Relaxed crystal structures

Ni15PdSi8O32 (C2/m), relaxed in r2SCAN+U:
{"group": "C2/m", "cell": {"a": 11.411, "b": 11.462, "c": 9.869, "beta": 124.97}, "sites": [["Ni", "2a", 0, 0, 0], ["Ni", "4f", 0.25, 0.25, 0.5], ["Ni", "4h", 0, 0.2506, 0.5], ["Ni", "4i", 0.2493, 0, 0.0001], ["Ni", "8j", 0.0008, 0.1252, 0.7511], ["Ni", "8j", 0.0008, 0.3746, 0.2521], ["Pd", "2b", 0, 0.5, 0], ["Si", "4i", 0.1835, 0, 0.62], ["Si", "4i", 0.3121, 0, 0.375], ["Si", "8j", 0.1898, 0.247, 0.1267], ["O", "4i", 0.1283, 0, 0.7431], ["O", "4i", 0.1347, 0, 0.257], ["O", "4i", 0.3595, 0, 0.7302], ["O", "4i", 0.3723, 0, 0.2565], ["O", "8j", 0.1256, 0.1191, 0.5036], ["O", "8j", 0.1283, 0.1295, 0.0075], ["O", "8j", 0.1285, 0.2499, 0.2437], ["O", "8j", 0.129, 0.3814, 0.5077], ["O", "8j", 0.1331, 0.2511, 0.754], ["O", "8j", 0.1346, 0.3622, 0.0052]]}

Ni15FeSi8O32 (C2/m), relaxed in r2SCAN+U:
{"group": "C2/m", "cell": {"a": 11.396, "b": 11.429, "c": 9.856, "beta": 125.09}, "sites": [["Ni", "2a", 0, 0, 0], ["Ni", "4f", 0.25, 0.25, 0.5], ["Ni", "4h", 0, 0.2504, 0.5], ["Ni", "4i", 0.2503, 0, 0], ["Ni", "8j", 0.0002, 0.125, 0.7503], ["Ni", "8j", 0.0005, 0.3751, 0.2504], ["Fe", "2b", 0, 0.5, 0], ["Si", "4i", 0.1856, 0, 0.6227], ["Si", "4i", 0.3125, 0, 0.3752], ["Si", "8j", 0.1887, 0.2484, 0.1258], ["O", "4i", 0.1278, 0, 0.7433], ["O", "4i", 0.1348, 0, 0.2568], ["O", "4i", 0.3625, 0, 0.7391], ["O", "4i", 0.3723, 0, 0.2564], ["O", "8j", 0.1271, 0.1189, 0.5053], ["O", "8j", 0.1284, 0.2496, 0.2439], ["O", "8j", 0.1284, 0.3814, 0.5066], ["O", "8j", 0.1285, 0.1303, 0.0069], ["O", "8j", 0.1303, 0.366, 0.007], ["O", "8j", 0.1337, 0.2508, 0.7556]]}

Ni15FeSi8O32 (C2/m), relaxed in HSE06:
{"group": "C2/m", "cell": {"a": 11.379, "b": 11.412, "c": 9.842, "beta": 125.08}, "sites": [["Ni", "2a", 0, 0, 0], ["Ni", "4f", 0.25, 0.25, 0.5], ["Ni", "4h", 0, 0.2504, 0.5], ["Ni", "4i", 0.2503, 0, 1], ["Ni", "8j", 0.0002, 0.125, 0.7503], ["Ni", "8j", 0.0005, 0.3751, 0.2503], ["Fe", "2b", 0, 0.5, 0], ["Si", "4i", 0.1856, 0, 0.6227], ["Si", "4i", 0.3125, 0, 0.3752], ["Si", "8j", 0.1887, 0.2484, 0.1258], ["O", "4i", 0.1278, 0, 0.7434], ["O", "4i", 0.1348, 0, 0.2568], ["O", "4i", 0.3626, 0, 0.7392], ["O", "4i", 0.3724, 0, 0.2564], ["O", "8j", 0.1271, 0.119, 0.5053], ["O", "8j", 0.1284, 0.2496, 0.244], ["O", "8j", 0.1283, 0.3814, 0.5065], ["O", "8j", 0.1285, 0.1302, 0.0068], ["O", "8j", 0.1302, 0.3661, 0.007], ["O", "8j", 0.1336, 0.2508, 0.7555]]}

Ni15RhSi8O32 (P-1), relaxed in r2SCAN+U:
{"group": "P-1", "cell": {"a": 8.061, "b": 8.125, "c": 9.848, "alpha": 113.82, "beta": 113.94, "gamma": 90.4}, "sites": [["Ni", "1a", 0, 0, 0], ["Ni", "1e", 0.5, 0.5, 0], ["Ni", "1f", 0.5, 0, 0.5], ["Ni", "2i", 0.1245, 0.374, 0.7495], ["Ni", "2i", 0.125, 0.3739, 0.2493], ["Ni", "2i", 0.2487, 0.7507, 0.4995], ["Ni", "2i", 0.2502, 0.2517, 0.0017], ["Ni", "2i", 0.3739, 0.1248, 0.7495], ["Ni", "2i", 0.375, 0.1246, 0.2507], ["Rh", "1g", 0, 0.5, 0.5], ["Si", "2i", 0.0633, 0.0536, 0.3726], ["Si", "2i", 0.1878, 0.6872, 0.1244], ["Si", "2i", 0.315, 0.816, 0.8769], ["Si", "2i", 0.4399, 0.4358, 0.6263], ["O", "2i", 0.0028, 0.2176, 0.4943], ["O", "2i", 0.0104, 0.7468, 0.0058], ["O", "2i", 0.1167, 0.122, 0.7498], ["O", "2i", 0.1218, 0.1201, 0.256], ["O", "2i", 0.1281, 0.6265, 0.2429], ["O", "2i", 0.1368, 0.6386, 0.7598], ["O", "2i", 0.2448, 0.999, 0.4919], ["O", "2i", 0.2469, 0.5105, 0.0065], ["O", "2i", 0.2547, 0.9915, 0.9945], ["O", "2i", 0.2628, 0.4948, 0.5067], ["O", "2i", 0.3654, 0.8648, 0.2426], ["O", "2i", 0.3723, 0.8731, 0.756], ["O", "2i", 0.3784, 0.3774, 0.7444], ["O", "2i", 0.3845, 0.3849, 0.257], ["O", "2i", 0.4908, 0.7537, 0.9936], ["O", "2i", 0.4981, 0.2604, 0.5073]]}

Ni15RhSi8O32 (P-1), relaxed in HSE06:
{"group": "P-1", "cell": {"a": 8.049, "b": 8.115, "c": 9.837, "alpha": 113.87, "beta": 114, "gamma": 90.35}, "sites": [["Ni", "1a", 0, 0, 0], ["Ni", "1e", 0.5, 0.5, 0], ["Ni", "1f", 0.5, 0, 0.5], ["Ni", "2i", 0.1244, 0.3737, 0.7496], ["Ni", "2i", 0.1252, 0.3739, 0.249], ["Ni", "2i", 0.249, 0.7511, 0.4995], ["Ni", "2i", 0.2504, 0.2515, 0.0017], ["Ni", "2i", 0.3741, 0.1248, 0.7497], ["Ni", "2i", 0.375, 0.1246, 0.2506], ["Rh", "1g", 0, 0.5, 0.5], ["Si", "2i", 0.0632, 0.054, 0.3728], ["Si", "2i", 0.1879, 0.6873, 0.1244], ["Si", "2i", 0.3146, 0.8156, 0.8767], ["Si", "2i", 0.4392, 0.436, 0.6261], ["O", "2i", 0.0025, 0.2183, 0.4946], ["O", "2i", 0.0103, 0.7469, 0.0059], ["O", "2i", 0.1169, 0.1217, 0.7497], ["O", "2i", 0.1219, 0.1203, 0.2562], ["O", "2i", 0.1282, 0.6266, 0.2429], ["O", "2i", 0.1362, 0.6381, 0.7594], ["O", "2i", 0.2449, 0.9992, 0.492], ["O", "2i", 0.2471, 0.5103, 0.0066], ["O", "2i", 0.2545, 0.9914, 0.9945], ["O", "2i", 0.2616, 0.4951, 0.5065], ["O", "2i", 0.3656, 0.865, 0.2427], ["O", "2i", 0.3723, 0.873, 0.7561], ["O", "2i", 0.3781, 0.3774, 0.7442], ["O", "2i", 0.3848, 0.3848, 0.2572], ["O", "2i", 0.4907, 0.7535, 0.9935], ["O", "2i", 0.4978, 0.2604, 0.5072]]}

Ni15CoSi8O32 (C2/m), relaxed in r2SCAN+U:
{"group": "C2/m", "cell": {"a": 11.4, "b": 11.411, "c": 9.863, "beta": 125.22}, "sites": [["Ni", "2a", 0, 0, 0], ["Ni", "4f", 0.25, 0.25, 0.5], ["Ni", "4h", 0, 0.2501, 0.5], ["Ni", "4i", 0.2499, 0, 0.9999], ["Ni", "8j", 0.0001, 0.125, 0.7502], ["Ni", "8j", 0.0002, 0.3749, 0.2503], ["Co", "2b", 0, 0.5, 0], ["Si", "4i", 0.1868, 0, 0.624], ["Si", "4i", 0.3125, 0, 0.3751], ["Si", "8j", 0.1881, 0.2494, 0.1252], ["O", "4i", 0.128, 0, 0.7434], ["O", "4i", 0.1346, 0, 0.2566], ["O", "4i", 0.3644, 0, 0.7414], ["O", "4i", 0.3721, 0, 0.2565], ["O", "8j", 0.1278, 0.1188, 0.5059], ["O", "8j", 0.1283, 0.1308, 0.0066], ["O", "8j", 0.1282, 0.2499, 0.2435], ["O", "8j", 0.1283, 0.3813, 0.5066], ["O", "8j", 0.1296, 0.3674, 0.0064], ["O", "8j", 0.1341, 0.2503, 0.7559]]}

Ni15InSi8O32 (Cm), relaxed in r2SCAN+U:
{"group": "Cm", "cell": {"a": 11.377, "b": 11.571, "c": 9.837, "beta": 124.71}, "sites": [["Ni", "2a", 0, 0, 0], ["Ni", "2a", 0.2424, 0, 0.9972], ["Ni", "2a", 0.4945, 0, 0.9946], ["Ni", "4b", 0.0055, 0.1271, 0.2497], ["Ni", "4b", 0.2474, 0.2509, 0.4958], ["Ni", "4b", 0.4923, 0.1262, 0.7416], ["Ni", "4b", 0.4961, 0.1247, 0.2442], ["Ni", "4b", 0.4959, 0.3755, 0.7501], ["Ni", "4b", 0.497, 0.2515, 0.4959], ["In", "2a", 0.7591, 0, 0.9936], ["Si", "2a", 0.1833, 0, 0.6202], ["Si", "2a", 0.3113, 0, 0.3724], ["Si", "2a", 0.6827, 0, 0.6145], ["Si", "2a", 0.811, 0, 0.3754], ["Si", "4b", 0.1878, 0.2521, 0.1224], ["Si", "4b", 0.3062, 0.2416, 0.8678], ["O", "2a", 0.1231, 0, 0.739], ["O", "2a", 0.1353, 0, 0.2567], ["O", "2a", 0.3614, 0, 0.7372], ["O", "2a", 0.3704, 0, 0.2524], ["O", "2a", 0.6181, 0, 0.7309], ["O", "2a", 0.6339, 0, 0.2536], ["O", "2a", 0.8579, 0, 0.7392], ["O", "2a", 0.8763, 0, 0.2601], ["O", "4b", 0.1245, 0.3706, 0.0025], ["O", "4b", 0.1242, 0.3815, 0.4999], ["O", "4b", 0.1267, 0.1181, 0.5036], ["O", "4b", 0.1277, 0.2531, 0.2417], ["O", "4b", 0.1288, 0.2481, 0.749], ["O", "4b", 0.1312, 0.1398, 0.0025], ["O", "4b", 0.3656, 0.2525, 0.2429], ["O", "4b", 0.3669, 0.1254, 0.9868], ["O", "4b", 0.367, 0.2473, 0.7496], ["O", "4b", 0.369, 0.1187, 0.4884], ["O", "4b", 0.3686, 0.3518, 0.9931], ["O", "4b", 0.3693, 0.3824, 0.4921]]}

ZnNi15Si8O32 (C2/m), relaxed in r2SCAN+U:
{"group": "C2/m", "cell": {"a": 11.401, "b": 11.405, "c": 9.869, "beta": 125.26}, "sites": [["Zn", "2a", 0, 0, 0], ["Ni", "2b", 0, 0.5, 0], ["Ni", "4f", 0.25, 0.25, 0.5], ["Ni", "4h", 0, 0.25, 0.5], ["Ni", "4i", 0.2503, 0, 0], ["Ni", "8j", 0.0001, 0.1252, 0.2506], ["Ni", "8j", 0.0001, 0.375, 0.7502], ["Si", "4i", 0.1876, 0, 0.625], ["Si", "4i", 0.3129, 0, 0.3759], ["Si", "8j", 0.1879, 0.2504, 0.125], ["O", "4i", 0.1281, 0, 0.7435], ["O", "4i", 0.1352, 0, 0.2586], ["O", "4i", 0.3655, 0, 0.7435], ["O", "4i", 0.3717, 0, 0.2566], ["O", "8j", 0.1283, 0.1188, 0.5067], ["O", "8j", 0.1282, 0.25, 0.2434], ["O", "8j", 0.1282, 0.369, 0.0065], ["O", "8j", 0.1278, 0.3812, 0.5059], ["O", "8j", 0.1292, 0.1322, 0.0059], ["O", "8j", 0.1342, 0.2499, 0.756]]}

MgNi15Si8O32 (C2/m), relaxed in r2SCAN+U:
{"group": "C2/m", "cell": {"a": 11.4, "b": 11.391, "c": 9.86, "beta": 125.24}, "sites": [["Mg", "2a", 0, 0, 0], ["Ni", "2b", 0, 0.5, 0], ["Ni", "4f", 0.25, 0.25, 0.5], ["Ni", "4h", 0, 0.2497, 0.5], ["Ni", "4i", 0.2504, 0, 0.9999], ["Ni", "8j", 0.25, 0.125, 0.7499], ["Ni", "8j", 0.2496, 0.3748, 0.7496], ["Si", "4i", 0.0631, 0, 0.375], ["Si", "4i", 0.4375, 0, 0.625], ["Si", "8j", 0.063, 0.2497, 0.8756], ["O", "4i", 0.115, 0, 0.7433], ["O", "4i", 0.1218, 0, 0.2558], ["O", "4i", 0.3781, 0, 0.7436], ["O", "4i", 0.3846, 0, 0.2565], ["O", "8j", 0.115, 0.25, 0.2433], ["O", "8j", 0.122, 0.1187, 0.4937], ["O", "8j", 0.1216, 0.1309, 0.9938], ["O", "8j", 0.122, 0.2498, 0.7564], ["O", "8j", 0.1219, 0.3687, 0.9938], ["O", "8j", 0.1217, 0.3812, 0.4935]]}
